Relaxed surfaces of Sc9Tl7O24 (P-1)

Miller indices refer to the conventional cell with roughly a = 8.8 Å, b = 8.8 Å, c = 8.8 Å, alpha = 109.4°, beta = 109.4°, gamma = 109.4°. A slab's termination, or an adsorbate's site, needn't be the most stable one. Unless it was free, the lattice is the bulk crystal's, which may come from another functional.

A (111) slab (96 O, 36 Sc and 28 Tl atoms), relaxed in r2SCAN:
160
Lattice="14.3169 0 0 7.1225 12.4733 0 0 0 25.7064" pbc="T T F"
O 14.233 1.906 7.518
O 19.719 11.356 7.494
O 8.807 11.456 7.531
O 8.745 5.146 7.622
O 10.747 1.669 7.736
O 7.197 1.925 7.797
O 3.231 2.122 7.841
O 5.172 5.066 7.766
O 7.341 8.435 7.811
O 10.337 8.264 7.919
O 16.264 4.848 8.035
O 16.118 11.678 8.03
Tl 5.218 2.854 8.114
Tl 9.115 3.007 8.14
Tl 6.932 6.355 8.123
Sc 21.383 12.399 8.186
O 16.302 7.568 8.312
Sc 12.545 2.565 8.428
Tl 10.536 6.133 8.436
Sc 5.656 9.558 8.433
Tl 16.081 9.617 8.41
O 13.796 10.379 8.435
Sc 3.107 0.097 8.476
Tl 14.549 5.93 8.479
Sc 3.571 6.155 8.526
Tl 12.126 9.192 8.472
Sc 18.13 12.235 8.514
Sc 15.727 2.86 8.6
O 12.716 6.881 8.612
Sc 8.852 9.681 8.587
Sc 14.221 12.465 8.575
O 5.142 0.505 9.138
O 11.063 4.062 9.126
O 5.008 7.583 9.128
O 18.202 10.196 9.282
O 12.675 0.814 9.399
O 1.507 0.858 9.445
O 13.9 3.788 9.37
O 7.091 10.556 9.43
O 10.549 10.747 9.384
O 5.392 3.15 10.323
O 7.173 6.002 10.329
O 8.704 3.06 10.358
O 7.442 0.133 10.546
O 3.537 5.733 10.47
O 10.28 0.075 10.674
O 10.322 6.342 10.673
O 15.745 9.386 10.705
O 16.225 3.381 10.756
O 14.572 6.152 10.796
O 9.059 8.892 10.751
O 12.312 9.015 10.774
Sc 5.557 1.098 11.109
Sc 5.327 6.871 11.107
Sc 10.373 4.222 11.176
Tl 12.438 6.905 11.215
Sc 7.079 4.072 11.263
Tl 16.293 7.244 11.329
Tl 13.984 10.47 11.266
Sc 14.286 4.085 11.368
Sc 10.636 10.227 11.37
Tl 17.709 10.336 11.389
Tl 12.155 0.865 11.548
Sc 3.788 3.907 11.482
Tl 1.718 1.233 11.563
Sc 8.883 1.337 11.575
Sc 8.564 7.024 11.597
Tl 7.338 10.09 11.566
O 13.906 2.099 11.877
O 19.753 11.108 11.929
O 9.106 11.537 11.894
O 12.3 4.797 12.026
O 3.919 1.836 12.139
O 18.138 8.063 12.136
O 12.273 11.651 12.059
O 5.48 5.067 12.21
O 6.696 7.916 12.22
O 7.002 2.175 12.27
O 10.543 2.5 12.268
O 8.706 4.96 12.301
O 12.594 7.316 13.406
O 10.757 9.776 13.439
O 14.299 10.101 13.436
O 14.605 4.359 13.486
O 15.821 7.209 13.496
O 9.028 0.624 13.648
O 3.163 4.213 13.57
O 17.382 10.44 13.568
O 9.001 7.479 13.68
O 12.195 0.739 13.812
O 1.548 1.168 13.778
O 7.395 10.176 13.829
Tl 13.963 2.186 14.141
Sc 12.736 5.252 14.109
Sc 12.418 10.938 14.132
Tl 19.582 11.042 14.143
Sc 17.512 8.368 14.224
Tl 9.146 11.411 14.158
Tl 3.592 1.94 14.318
Sc 10.665 2.049 14.336
Sc 7.015 8.191 14.338
Tl 7.317 1.806 14.441
Tl 5.008 5.031 14.377
Sc 14.222 8.204 14.443
Tl 8.863 5.371 14.492
Sc 10.927 8.054 14.531
Sc 15.974 5.405 14.6
Sc 15.743 11.177 14.597
O 8.988 3.261 14.933
O 6.729 6.123 14.91
O 5.556 2.889 15.001
O 12.242 3.384 14.955
O 10.979 5.934 15.034
O 19.392 8.894 14.951
O 11.021 12.201 15.032
O 17.763 6.543 15.236
O 13.859 12.143 15.16
O 12.596 9.215 15.348
O 14.128 6.274 15.377
O 15.908 9.125 15.383
O 10.752 1.529 16.322
O 14.21 1.719 16.276
O 7.401 8.488 16.337
O 19.794 11.418 16.261
O 8.626 11.461 16.308
O 3.098 2.079 16.425
O 16.293 4.692 16.579
O 10.238 8.213 16.58
O 16.159 11.77 16.568
Sc 12.449 2.594 17.119
O 8.584 5.395 17.095
Sc 5.574 9.416 17.106
Sc 14.202 12.284 17.132
Sc 3.171 0.041 17.192
Tl 9.175 3.084 17.234
Sc 17.729 6.121 17.181
Tl 6.752 6.346 17.227
Sc 18.193 12.179 17.23
O 7.505 1.897 17.272
Tl 5.22 2.659 17.296
Sc 15.645 2.717 17.274
Tl 10.764 6.143 17.27
Sc 8.756 9.711 17.279
O 4.999 4.708 17.395
Sc 21.357 12.35 17.52
Tl 14.368 5.921 17.584
Tl 12.186 9.268 17.567
Tl 16.082 9.422 17.592
O 5.182 0.598 17.677
O 5.036 7.428 17.671
O 10.964 4.011 17.788
O 13.96 3.841 17.895
O 16.129 7.209 17.94
O 18.07 10.154 17.865
O 14.104 10.351 17.91
O 10.554 10.607 17.971
O 12.556 7.13 18.084
O 12.493 0.82 18.175
O 1.581 0.92 18.212
O 7.068 10.369 18.188

A (11-3) slab (96 O, 36 Sc and 28 Tl atoms), relaxed in r2SCAN:
160
Lattice="14.3994 0 0 -7.1388 12.5514 0 0 0 25.8614" pbc="T T F"
O 9.226 1.054 7.541
O 12.482 1.003 7.623
O 10.626 4.037 7.562
O -0.064 4.291 7.581
O 5.341 1.167 7.936
O 7.142 3.998 8.049
O 3.917 4.099 8.027
O 1.72 7.212 7.996
O 4.998 7.242 7.985
O -1.593 7.163 8.134
O 7.023 10.445 8.116
Tl 1.892 4.997 8.193
O 4.056 10.356 8.161
Tl -0.252 2.179 8.291
Sc 10.809 2.081 8.425
Tl -2.006 5.077 8.445
Sc 5.573 5.286 8.417
Sc 3.379 8.406 8.443
Tl 6.963 8.395 8.398
Tl 7.408 1.921 8.512
Tl 2.275 11.643 8.465
Sc 9.075 4.798 8.581
Sc 3.694 2.103 8.73
Sc 0.063 8.257 8.679
Tl -1.865 11.742 8.723
O 7.498 6.377 8.844
Sc 5.473 11.799 8.774
O -1.613 9.649 8.941
O 3.083 0.035 8.998
O 1.735 2.669 9.046
Sc -3.226 8.119 9.003
O -4.839 9.367 8.956
Sc -5.642 11.316 8.983
O 1.599 9.614 9.17
O 0.302 12.323 9.305
O 0.069 0.201 9.417
O 10.339 6.254 9.433
O 12.422 3.05 9.494
O 10.93 0.286 9.688
O 9.291 3.125 9.685
O 5.209 5.175 10.415
O 2.012 5.337 10.422
O 3.545 8.08 10.404
O 4.039 2.089 10.743
O -0.024 8.115 10.671
O 6.994 8.567 10.681
O -1.698 5.536 10.849
O 6.893 2.193 10.924
O 5.661 11.285 10.891
O -3.037 8.274 10.994
O -5.45 11.307 11.013
O -2.11 11.553 11.011
Tl 7.02 6.402 11.216
Tl 9.139 9.105 11.246
Sc 3.305 0.106 11.305
Tl 2.058 3.242 11.269
Sc 1.846 9.119 11.253
Sc -1.474 9.589 11.321
Tl 7.234 0.048 11.446
Sc 14.365 0 11.495
Sc -3.533 6.209 11.49
Sc 3.595 6.241 11.485
Tl 12.469 3.372 11.617
Tl 0.215 6.133 11.646
Tl 5.142 9.287 11.618
Sc 8.754 2.999 11.659
Sc 5.454 3.442 11.695
Sc 3.991 12.425 11.677
O 9.347 0.974 11.991
O 12.761 1.193 11.997
O 10.361 4.28 12.024
O 8.985 7.017 12.028
O 0.374 10.393 11.983
O 1.627 1.24 12.104
O 7.261 4.488 12.249
O 3.225 10.412 12.172
O 0.241 3.944 12.256
O 3.674 4.388 12.538
O 5.198 7.157 12.471
O 2.014 7.343 12.511
O -3.586 12.347 13.324
O -1.926 9.391 13.35
O -5.11 9.578 13.391
O 6.986 0.239 13.605
O 7.226 12.246 13.613
O -3.137 6.322 13.69
O 5.6 2.943 13.757
O 5.502 9.718 13.833
O 4.127 12.455 13.837
O 8.865 2.99 13.865
O 12.279 3.209 13.871
O -0.287 6.341 13.879
Sc 1.772 0.741 14.167
Tl 9.157 0.811 14.244
Sc 12.872 1.184 14.202
Sc 10.496 4.31 14.185
Tl 9.345 7.447 14.243
Tl -0.128 10.601 14.215
Tl -0.007 4.135 14.416
Sc 7.261 4.183 14.366
Sc -3.507 10.494 14.376
Sc 3.621 10.525 14.371
Sc 1.562 7.146 14.541
Tl 5.169 0.941 14.592
Sc 3.922 4.077 14.556
Sc -1.759 7.615 14.608
Tl 5.348 7.63 14.615
Tl 7.467 10.332 14.646
O 5.537 5.427 14.848
O 0.334 1.99 14.937
O 2.198 5.182 14.85
O 3.125 8.461 14.867
O 8.826 5.449 14.97
O 1.786 11.198 15.013
O 3.187 2.094 15.119
O 7.494 8.167 15.18
O 0.112 8.619 15.19
O -1.925 11.398 15.439
O -5.121 11.56 15.447
O -3.458 8.655 15.457
O 12.335 1.058 16.176
O 10.696 3.897 16.173
O 9.204 1.133 16.367
O 7.157 3.982 16.444
O 4.148 10.481 16.429
O -0.215 4.411 16.556
O -1.511 7.12 16.692
O 5.491 1.514 16.815
O 4.143 4.148 16.863
Sc 5.73 5.418 16.878
O 1.7 7.085 16.92
O 4.927 7.367 16.906
Sc 3.314 8.616 16.858
O 6.989 10.358 17.017
Sc 3.532 2.08 17.131
Sc 9.014 4.935 17.087
Tl 1.952 4.993 17.139
Sc 0.024 8.477 17.182
Tl -0.181 2.262 17.349
Sc 5.412 11.937 17.281
Sc 10.817 2.102 17.436
Tl -2.187 5.091 17.397
Sc -3.292 8.328 17.419
Sc -5.485 11.448 17.444
Tl 2.094 11.658 17.417
Tl 7.524 8.339 17.463
Tl 7.478 2.004 17.571
O 7.464 6.289 17.746
O 10.431 6.378 17.7
O 1.681 9.571 17.727
Tl -1.805 11.738 17.668
O 3.309 0.084 17.834
O 0.085 0.185 17.813
O 1.885 3.016 17.925
O -4.911 9.493 17.877
O -1.632 9.522 17.866
O 9.144 3.18 18.239
O 11 0.146 18.299
O 12.4 3.129 18.32
O 0.152 12.443 18.28

A (1-31) slab (96 O, 36 Sc and 28 Tl atoms), relaxed in r2SCAN:
160
Lattice="14.3169 0 0 -7.0848 12.498 0 0 0 25.9798" pbc="T T F"
O -1.94 11.435 7.547
O 7.313 8.196 7.567
O -3.303 8.506 7.552
O -5.192 11.503 7.608
O 1.836 11.331 7.801
O 3.322 8.095 7.886
O 5.481 5.23 7.996
O 0.169 8.506 8.022
O 1.984 5.023 8.144
O 8.814 5.313 8.134
O 3.231 2.121 8.193
Tl 5.385 7.421 8.207
O 0.314 2.131 8.251
Tl 7.476 10.299 8.284
Tl 9.263 7.412 8.404
Sc -3.547 10.422 8.411
Tl 4.996 0.862 8.534
Sc 3.806 4.064 8.483
Sc 1.598 7.087 8.465
Sc 0.151 4.105 8.607
Sc -1.747 7.726 8.58
Tl 3.488 10.276 8.554
Tl -0.178 10.555 8.558
Sc 7.172 4.249 8.724
Sc 1.755 0.735 8.795
Tl 9.047 0.762 8.775
O 12.272 3.34 8.798
Sc 12.895 1.303 8.986
O 8.836 2.859 8.98
Sc 10.489 4.343 8.958
O -0.324 6.151 8.981
O 11.192 0.145 9.063
O 5.474 9.706 9.053
O 5.647 2.894 9.227
O -3.107 6.258 9.3
O 6.927 0.155 9.425
O -5.132 9.434 9.481
O 7.125 12.232 9.459
O -1.94 9.365 9.734
O -3.639 12.143 9.717
O 3.722 4.448 10.435
O 2.057 7.371 10.427
O 5.228 7.142 10.46
O 0.253 3.946 10.617
O 7.282 4.398 10.73
O 1.606 1.218 10.928
O 8.81 7.02 10.857
O 3.257 10.399 10.894
O 12.674 1.302 11.029
O 10.37 4.045 10.957
O 9.168 0.856 11.103
O 0.434 10.435 11.087
Tl 0.23 6.182 11.223
Sc 8.676 2.875 11.348
Sc 5.427 3.387 11.275
Tl 5.143 9.263 11.334
Sc 3.935 12.402 11.328
Tl -1.821 3.413 11.398
Tl -3.577 6.329 11.543
Sc 3.644 6.292 11.513
Sc 0.074 12.43 11.507
Sc -7.045 12.478 11.538
Tl 2.112 3.234 11.573
Tl 9.039 9.137 11.637
Sc 3.308 0.066 11.686
Sc -1.444 9.612 11.706
Tl 6.962 6.382 11.759
Sc 1.803 9.089 11.787
O -1.866 11.668 11.942
O 6.839 2.038 11.966
O -5.453 11.262 12.05
O 4.001 2.098 12.103
O -3.171 8.46 12.136
O 5.613 11.315 12.133
O -1.644 5.483 12.16
O -0.024 8.067 12.311
O 1.993 5.353 12.421
O 6.9 8.586 12.387
O 5.23 5.162 12.608
O 3.543 8.051 12.638
O 10.82 0.307 13.342
O 9.133 3.196 13.372
O 12.371 3.005 13.559
O 0.379 12.27 13.592
O 0.07 0.291 13.669
O 1.69 2.875 13.82
O 1.666 9.541 13.847
O -3.867 12.396 13.844
O 10.362 6.26 13.876
O -1.586 9.594 13.93
O 7.524 6.32 14.014
O -5.172 9.188 14.037
Tl 7.401 1.976 14.221
Sc 5.476 11.767 14.193
Sc -3.262 8.292 14.293
Sc -5.595 11.244 14.273
Tl -1.76 11.719 14.343
Tl 3.623 2.029 14.437
Tl -2.066 5.124 14.407
Sc 0.007 8.378 14.442
Sc 10.719 2.066 14.466
Sc 7.205 8.426 14.473
Tl 1.868 4.945 14.582
Sc 5.687 5.483 14.631
Tl 2.135 11.593 14.646
Sc 8.936 4.971 14.705
Sc 3.343 8.454 14.652
Tl -0.184 2.176 14.756
O 5.195 7.502 14.877
O 6.844 10.421 14.893
O 3.993 4.313 15.023
O 1.689 7.056 14.951
O 5.553 1.338 15.123
O -1.56 7.14 15.052
O 4.021 10.457 15.085
O 7.081 3.96 15.25
O -0.206 4.412 15.363
O 9.135 1.216 15.52
O 10.641 3.91 15.545
O 12.306 0.987 15.553
O -5.098 11.491 16.246
O -3.4 8.713 16.263
O 0.153 8.624 16.521
O -1.906 11.422 16.499
O 7.436 8.203 16.555
O 3.153 2.1 16.68
O 8.716 5.464 16.753
O 3.171 8.213 16.917
O 1.804 11.15 16.927
O 0.371 2.207 16.999
Sc 3.874 4.015 17.022
O 5.527 5.499 17
Sc 1.468 7.055 16.994
O 2.092 5.018 17.182
Sc -1.709 7.623 17.185
Tl 5.316 7.596 17.205
Sc 7.191 4.109 17.256
Sc 1.793 0.632 17.4
Sc -0.105 4.253 17.373
Tl 9.367 7.496 17.445
Tl 7.456 10.301 17.422
Tl 3.791 10.58 17.426
Sc 12.765 1.271 17.515
Sc 10.558 4.294 17.497
Tl 5.1 0.946 17.576
Sc -3.492 10.434 17.569
O -0.268 6.227 17.729
Tl -0.198 10.557 17.696
Tl 8.978 0.937 17.773
O 5.549 3.045 17.845
O 12.379 3.335 17.836
O -3.184 6.237 17.787
O 8.882 3.128 17.984
O 7.109 12.35 17.957
O 11.041 0.263 18.093
O 5.442 9.525 18.179
O 7.05 0.162 18.413
O -5.099 9.421 18.433
O -1.847 9.353 18.372
O -3.735 12.349 18.428

A (-311) slab (96 O, 36 Sc and 28 Tl atoms), relaxed in r2SCAN:
160
Lattice="14.3664 0 0 7.0461 12.5167 0 0 0 25.9381" pbc="T T F"
O 8.873 9.233 7.437
O 7.23 6.12 7.515
O 5.382 9.553 7.516
O 17.805 6.351 7.554
O 7.258 12.51 7.912
O 3.489 0.101 7.967
O 1.625 2.827 8.048
O 14.415 6.274 8.026
O 10.614 5.881 8.106
O 16.107 9.197 8.14
O 9.177 3.293 8.23
O 12.574 3.367 8.155
Tl 16.246 5.003 8.164
Tl 7.088 8.291 8.248
Tl 5.38 5.414 8.255
Sc 14.137 1.908 8.421
Tl 18.077 8.43 8.436
Sc 12.553 5.424 8.462
Tl 10.387 8.081 8.513
Tl 8.884 11.208 8.527
Sc 10.869 2.264 8.606
Sc 19.976 11.293 8.584
Sc 3.5 2.005 8.746
Sc 14.363 8.257 8.696
Sc 8.72 5.249 8.765
Tl 12.26 11.672 8.774
O 8.986 0.633 8.919
O 12.3 0.774 8.882
O 5.638 1.462 9.03
Sc 7.553 2.259 8.999
O 3.99 3.975 9.029
O 13.982 10.456 8.994
Sc 16.141 11.091 9.032
O 12.441 7.63 9.186
O 5.418 7.364 9.447
O 10.684 10.119 9.435
O 6.947 4.175 9.464
O 18.125 10.821 9.496
O 8.663 7.27 9.681
O 7.017 10.428 9.733
O 14.549 2.038 10.408
O 12.71 5.222 10.448
O 16.021 5.176 10.43
O 10.747 2.389 10.605
O 3.393 1.715 10.731
O 14.54 8.305 10.674
O 9.054 4.942 10.925
O 17.578 8.43 10.894
O 7.447 2.044 11.037
O 15.872 11.031 11.025
O 12.465 11.768 11.102
Tl 12.632 1.205 11.22
O 9.126 11.763 11.164
Tl 9.236 0.798 11.277
Sc 5.428 1.329 11.29
Tl 3.405 4.064 11.29
Sc 12.729 7.227 11.277
Sc 13.939 10.266 11.3
Sc 7.183 4.218 11.508
Tl 14.412 4.174 11.523
Sc 10.629 10.427 11.497
Sc 17.943 10.353 11.533
Tl 10.988 4.351 11.646
Tl 5.181 7.524 11.632
Sc 8.905 7.01 11.696
Tl 16.137 7.104 11.743
Sc 7.434 10.589 11.719
Sc 1.602 1.095 11.777
O 8.967 9.109 11.937
O 12.277 9.12 11.901
O 6.926 6.246 11.999
O 5.314 3.365 12.072
O 5.512 9.758 12.061
O 18.167 12.409 12.059
O 14.165 0.065 12.337
O 10.973 6.612 12.25
O 3.651 5.958 12.355
O 12.727 3.157 12.482
O 16.1 3.128 12.588
O 14.225 6.311 12.596
O 5.501 1.045 13.35
O 14.421 10.378 13.342
O 8.873 1.016 13.456
O 7.436 4.107 13.601
O 10.629 10.731 13.583
O 17.673 10.077 13.688
O 1.92 0.807 13.866
O 10.48 4.28 13.88
O 8.768 6.931 13.877
O 7.354 10.443 13.939
O 5.313 7.58 14.001
O 16.37 7.569 14.038
Sc 5.632 3.077 14.161
Sc 6.846 6.1 14.219
Tl 12.51 9.585 14.195
Sc 19.741 9.679 14.242
Tl 9.099 9.165 14.306
Tl 17.658 12.338 14.292
Sc 3.651 6.262 14.441
Sc 10.704 6.336 14.405
Sc 7.098 12.471 14.43
Tl 14.234 12.515 14.416
Tl 3.829 0.108 14.648
Sc 1.806 2.844 14.648
Sc 14.708 6.423 14.638
Tl 8.969 2.967 14.718
Tl 12.365 3.374 14.661
Sc 15.917 9.462 14.661
O 5.154 4.926 14.774
O 16.181 4.921 14.836
O 14.153 2.128 14.901
O 12.774 5.658 14.913
O 11.069 8.259 15.044
O 19.593 11.747 15.013
O 3.841 2.457 15.207
O 10.853 1.783 15.333
O 14.107 8.384 15.264
O 7.051 2.134 15.53
O 12.625 11.513 15.508
O 15.936 11.467 15.49
O 7.263 6.261 16.205
O 5.617 9.418 16.257
O 10.522 5.868 16.442
O 17.962 6.57 16.503
O 8.862 9.325 16.491
O 7.334 12.514 16.474
O 16.205 9.059 16.752
O 3.244 0.197 16.909
Sc 14.047 1.913 16.939
O 1.596 2.71 16.908
Sc 12.506 5.598 16.906
O 14.665 6.232 16.944
O 12.615 3.539 17.02
O 9.301 3.398 17.056
Sc 3.734 2.167 17.192
Tl 16.386 5.017 17.164
Sc 14.283 8.432 17.242
Sc 19.926 11.44 17.173
Sc 10.732 1.908 17.332
Sc 8.67 5.396 17.354
Tl 5.396 5.481 17.411
Tl 18.259 8.608 17.425
Sc 7.464 2.264 17.517
Tl 10.57 8.259 17.503
Sc 16.093 11.264 17.476
O 12.423 0.88 17.708
Tl 7.192 8.398 17.69
Tl 8.9 11.275 17.683
O 9.026 0.806 17.783
O 12.54 7.492 17.798
O 18.032 10.807 17.832
Tl 12.401 11.686 17.774
O 5.609 1.345 17.89
O 14.231 10.414 17.912
O 3.745 4.071 17.971
O 7.022 4.178 18.026
O 8.898 7.136 18.423
O 10.842 10.338 18.385
O 7.05 10.569 18.424
O 5.407 7.456 18.501
